Relaxed structures from a DFT study of gaseous Ni(CO)3(thf); name: tricarbonyl(tetrahydrofuran)nickel

They can include metastable forms and fragments. An ion may have rearranged or come apart. Learned potentials proposed many of the starting structures.

The neutral form of Ni(CO)3(thf) (7 C, 8 H, 1 Ni and 4 O atoms, singlet), relaxed in ωB97X-D3(BJ):
20
pbc="F F F"
Ni 0.342 1.376 -1.587
C 0.137 0.529 -3.174
O 0.032 0.053 -4.206
C -0.729 2.823 -1.401
O -1.367 3.768 -1.341
C 2.062 1.662 -1.112
O 3.154 1.894 -0.871
C -0.321 -2.036 1.138
C -0.757 -0.866 2.054
C -0.381 0.385 1.252
O -0.386 -0.044 -0.113
C 0.224 -1.338 -0.115
H 0.444 -2.673 1.604
H -1.178 -2.676 0.887
H -0.257 -0.882 3.032
H -1.842 -0.896 2.234
H -1.09 1.218 1.341
H 0.63 0.749 1.513
H 1.322 -1.219 -0.071
H -0.04 -1.828 -1.063

The cation of Ni(CO)3(thf) (7 C, 8 H, 1 Ni and 4 O atoms, charge +1, doublet), relaxed in ωB97X-D3(BJ):
20
pbc="F F F"
Ni 0.277 1.407 -1.377
C 0.669 0.305 -2.952
O 0.97 -0.289 -3.858
C -0.737 2.866 -2.213
O -1.349 3.689 -2.67
C 1.692 2.425 -0.473
O 2.553 2.984 -0.015
C -0.353 -2.099 1.05
C -0.543 -0.99 2.089
C 0.149 0.193 1.433
O -0.063 -0.001 0.001
C -0.544 -1.355 -0.263
H 0.663 -2.519 1.111
H -1.071 -2.923 1.162
H -0.102 -1.234 3.066
H -1.612 -0.775 2.24
H -0.274 1.17 1.707
H 1.236 0.195 1.616
H 0.042 -1.767 -1.097
H -1.603 -1.283 -0.557

The anion of Ni(CO)3(thf) (7 C, 8 H, 1 Ni and 4 O atoms, charge -1, doublet), relaxed in ωB97X-D3(BJ):
20
pbc="F F F"
Ni 1.263 1.932 -0.964
C 1.128 1.099 -2.523
O 1.024 0.51 -3.521
C -0.098 2.877 -0.337
O -1.006 3.46 0.1
C 2.707 1.7 0.035
O 3.636 1.51 0.71
C 0.305 -1.487 0.257
C -0.203 -0.613 1.426
C -1.681 -0.376 1.08
O -2.056 -1.452 0.22
C -0.931 -1.631 -0.641
H 1.13 -0.995 -0.279
H 0.648 -2.471 0.615
H 0.349 0.338 1.48
H -0.102 -1.137 2.39
H -2.357 -0.389 1.949
H -1.8 0.586 0.548
H -0.928 -0.847 -1.421
H -1.029 -2.616 -1.123
